Relaxed structures: R-3m Bi2Se3(0001) on F-43m GaAs(110)

6 cells of Bi2Se3(0001) on 4 of GaAs(110), with [1-210] along [1-10]; the film is strained by +4.9% and −3.7% in the plane and −0.3% along its normal. The learned potential PET-MAD placed the film on the substrate, for up to three pairs of terminations. DFT then relaxed up to 6 Å on each side of the interface, with the rest of the substrate held and the rest of the film rigid, and the same atoms of each slab alone.

The interface (48 As, 36 Bi, 48 Ga and 54 Se atoms), relaxed in r2SCAN+rVV10:
186
Lattice="3.9949 0 0 0 22.5988 0 0 0 64.8" pbc="T T F"
As 3.987 1.229 6.551
As 3.987 6.878 6.551
As 3.987 12.528 6.551
As 3.987 18.178 6.551
Ga 1.99 2.421 7.22
Ga 1.99 8.071 7.22
Ga 1.99 13.72 7.22
Ga 1.99 19.37 7.22
Ga 3.994 0.015 8.705
Ga 3.994 5.665 8.705
Ga 3.994 11.314 8.705
Ga 3.994 16.964 8.705
As 1.995 4.246 8.805
As 1.995 9.896 8.805
As 1.995 15.546 8.805
As 1.995 21.195 8.805
As 3.994 1.387 10.771
Ga 1.997 2.811 10.802
As 3.994 7.037 10.771
Ga 1.997 8.46 10.802
As 3.994 12.687 10.771
Ga 1.997 14.11 10.802
As 3.994 18.336 10.771
Ga 1.997 19.76 10.802
Ga 0 0 12.784
As 1.998 4.237 12.784
Ga 0 5.65 12.784
As 1.998 9.887 12.784
Ga 0 11.299 12.784
As 1.998 15.537 12.784
Ga 0 16.949 12.784
As 1.998 21.186 12.784
As 0 1.412 14.781
Ga 1.998 2.825 14.781
As 0 7.062 14.781
Ga 1.998 8.475 14.781
As 0 12.712 14.781
Ga 1.998 14.124 14.781
As 0 18.361 14.781
Ga 1.998 19.774 14.781
Ga 0 0 16.779
As 1.998 4.237 16.779
Ga 0 5.65 16.779
As 1.998 9.887 16.779
Ga 0 11.299 16.779
As 1.998 15.537 16.779
Ga 0 16.949 16.779
As 1.998 21.186 16.779
As 0 1.412 18.776
Ga 1.998 2.825 18.776
As 0 7.062 18.776
Ga 1.998 8.475 18.776
As 0 12.712 18.776
Ga 1.998 14.124 18.776
As 0 18.361 18.776
Ga 1.998 19.774 18.776
Ga 0 0 20.774
As 1.998 4.237 20.774
Ga 0 5.65 20.774
As 1.998 9.887 20.774
Ga 0 11.299 20.774
As 1.998 15.537 20.774
Ga 0 16.949 20.774
As 1.998 21.186 20.774
As 0 1.412 22.771
Ga 1.998 2.825 22.771
As 0 7.062 22.771
Ga 1.998 8.475 22.771
As 0 12.712 22.771
Ga 1.998 14.124 22.771
As 0 18.361 22.771
Ga 1.998 19.774 22.771
Ga 3.987 11.277 24.749
Ga 0.013 22.573 24.744
As 2.01 4.237 24.767
Ga 0.01 5.655 24.759
As 1.993 9.855 24.795
As 1.989 15.53 24.778
Ga 3.989 16.952 24.762
As 2.007 21.154 24.792
As 0.053 1.433 26.718
As 3.95 12.727 26.734
Ga 2.054 2.845 26.792
As 0.01 7.069 26.781
Ga 1.949 14.144 26.816
As 3.991 18.372 26.783
Ga 2 8.498 26.872
Ga 2.001 19.8 26.868
Ga 0.065 5.216 28.335
Ga 3.937 16.524 28.346
Ga 0.052 22.258 28.347
Ga 3.954 10.939 28.351
As 2.067 4.002 28.959
As 1.954 9.744 29.008
As 1.936 15.315 28.98
As 2.052 21.062 28.993
Se 3.215 0.941 31.932
Se 1.198 12.247 31.94
Se 3.23 8.416 32.001
Se 3.248 16.055 32.049
Se 1.179 19.704 32.012
Se 1.163 4.766 32.066
Bi 3.209 10.922 33.488
Bi 1.229 14.693 33.546
Bi 1.204 22.214 33.477
Bi 3.184 3.396 33.558
Bi 1.208 7.178 33.59
Bi 3.204 18.463 33.598
Se 1.187 2.035 35.443
Se 3.224 13.333 35.444
Se 3.217 5.777 35.494
Se 1.202 9.629 35.461
Se 1.191 17.075 35.5
Se 3.21 20.923 35.457
Bi 3.206 0.669 37.397
Bi 1.209 4.435 37.397
Bi 3.206 8.202 37.397
Bi 1.209 11.968 37.397
Bi 3.206 15.735 37.397
Bi 1.209 19.501 37.397
Se 3.203 3.139 38.942
Se 1.206 6.905 38.942
Se 3.203 10.672 38.942
Se 1.206 14.438 38.942
Se 3.203 18.205 38.942
Se 1.206 21.971 38.942
Se 1.211 2.019 41.698
Se 3.208 5.786 41.698
Se 1.211 9.552 41.698
Se 3.208 13.319 41.698
Se 1.211 17.085 41.698
Se 3.208 20.852 41.698
Bi 3.212 0.728 43.244
Bi 1.214 4.494 43.244
Bi 3.212 8.261 43.244
Bi 1.214 12.027 43.244
Bi 3.212 15.794 43.244
Bi 1.214 19.56 43.244
Se 3.209 3.213 45.17
Se 1.211 6.979 45.17
Se 3.209 10.746 45.17
Se 1.211 14.512 45.17
Se 3.209 18.279 45.17
Se 1.211 22.045 45.17
Bi 1.209 1.924 47.102
Bi 3.206 5.691 47.102
Bi 1.209 9.457 47.102
Bi 3.206 13.224 47.102
Bi 1.209 16.99 47.102
Bi 3.206 20.757 47.102
Se 3.203 0.628 48.647
Se 1.206 4.394 48.647
Se 3.203 8.161 48.647
Se 1.206 11.928 48.647
Se 3.203 15.694 48.647
Se 1.206 19.46 48.647
Se 3.208 3.275 51.402
Se 1.211 7.041 51.402
Se 3.208 10.808 51.402
Se 1.211 14.574 51.402
Se 3.208 18.341 51.402
Se 1.211 22.107 51.402
Bi 1.214 1.983 52.948
Bi 3.212 5.75 52.948
Bi 1.214 9.516 52.948
Bi 3.212 13.283 52.948
Bi 1.214 17.049 52.948
Bi 3.212 20.816 52.948
Se 3.211 0.63 54.847
Se 1.213 4.396 54.847
Se 3.211 8.163 54.847
Se 1.213 11.929 54.847
Se 3.211 15.695 54.847
Se 1.213 19.462 54.847
Bi 3.21 3.05 56.776
Bi 1.213 6.817 56.776
Bi 3.21 10.583 56.776
Bi 1.213 14.35 56.776
Bi 3.21 18.116 56.776
Bi 1.213 21.883 56.776
Se 1.213 1.749 58.301
Se 3.21 5.516 58.301
Se 1.213 9.282 58.301
Se 3.21 13.048 58.301
Se 1.213 16.815 58.301
Se 3.21 20.581 58.301

The strained slab of R-3m Bi2Se3(0001) alone (36 Bi and 54 Se atoms), relaxed in r2SCAN+rVV10:
90
Lattice="3.9949 0 0 0 22.5988 0 0 0 40.32" pbc="T T F"
Se 3.207 0.942 6.997
Se 1.21 4.708 6.997
Se 3.207 8.475 6.997
Se 1.21 12.241 6.997
Se 3.207 16.008 6.997
Se 1.21 19.774 6.997
Bi 3.208 3.401 8.532
Bi 1.21 7.168 8.532
Bi 3.208 10.934 8.532
Bi 1.21 14.701 8.532
Bi 3.208 18.467 8.532
Bi 1.21 22.234 8.532
Se 1.21 2.052 10.459
Se 3.207 5.819 10.459
Se 1.21 9.585 10.459
Se 3.207 13.352 10.459
Se 1.21 17.118 10.459
Se 3.207 20.884 10.459
Bi 3.209 0.689 12.384
Bi 1.212 4.455 12.384
Bi 3.209 8.222 12.384
Bi 1.212 11.988 12.384
Bi 3.209 15.754 12.384
Bi 1.212 19.521 12.384
Se 3.206 3.159 13.929
Se 1.209 6.925 13.929
Se 3.206 10.692 13.929
Se 1.209 14.458 13.929
Se 3.206 18.225 13.929
Se 1.209 21.991 13.929
Se 1.214 2.039 16.685
Se 3.211 5.806 16.685
Se 1.214 9.572 16.685
Se 3.211 13.338 16.685
Se 1.214 17.105 16.685
Se 3.211 20.872 16.685
Bi 3.215 0.748 18.231
Bi 1.217 4.514 18.231
Bi 3.215 8.28 18.231
Bi 1.217 12.047 18.231
Bi 3.215 15.813 18.231
Bi 1.217 19.58 18.231
Se 3.212 3.232 20.157
Se 1.214 6.999 20.157
Se 3.212 10.765 20.157
Se 1.214 14.532 20.157
Se 3.212 18.298 20.157
Se 1.214 22.065 20.157
Bi 1.212 1.944 22.088
Bi 3.209 5.711 22.088
Bi 1.212 9.477 22.088
Bi 3.209 13.243 22.088
Bi 1.212 17.01 22.088
Bi 3.209 20.776 22.088
Se 3.206 0.648 23.633
Se 1.209 4.414 23.633
Se 3.206 8.181 23.633
Se 1.209 11.947 23.633
Se 3.206 15.714 23.633
Se 1.209 19.48 23.633
Se 3.211 3.295 26.389
Se 1.214 7.061 26.389
Se 3.211 10.828 26.389
Se 1.214 14.594 26.389
Se 3.211 18.36 26.389
Se 1.214 22.127 26.389
Bi 1.217 2.003 27.935
Bi 3.215 5.769 27.935
Bi 1.217 9.536 27.935
Bi 3.215 13.302 27.935
Bi 1.217 17.069 27.935
Bi 3.215 20.835 27.935
Se 3.214 0.649 29.834
Se 1.216 4.416 29.834
Se 3.214 8.182 29.834
Se 1.216 11.949 29.834
Se 3.214 15.715 29.834
Se 1.216 19.482 29.834
Bi 3.213 3.07 31.763
Bi 1.216 6.836 31.763
Bi 3.213 10.603 31.763
Bi 1.216 14.369 31.763
Bi 3.213 18.136 31.763
Bi 1.216 21.902 31.763
Se 1.216 1.769 33.288
Se 3.213 5.535 33.288
Se 1.216 9.302 33.288
Se 3.213 13.068 33.288
Se 1.216 16.835 33.288
Se 3.213 20.601 33.288
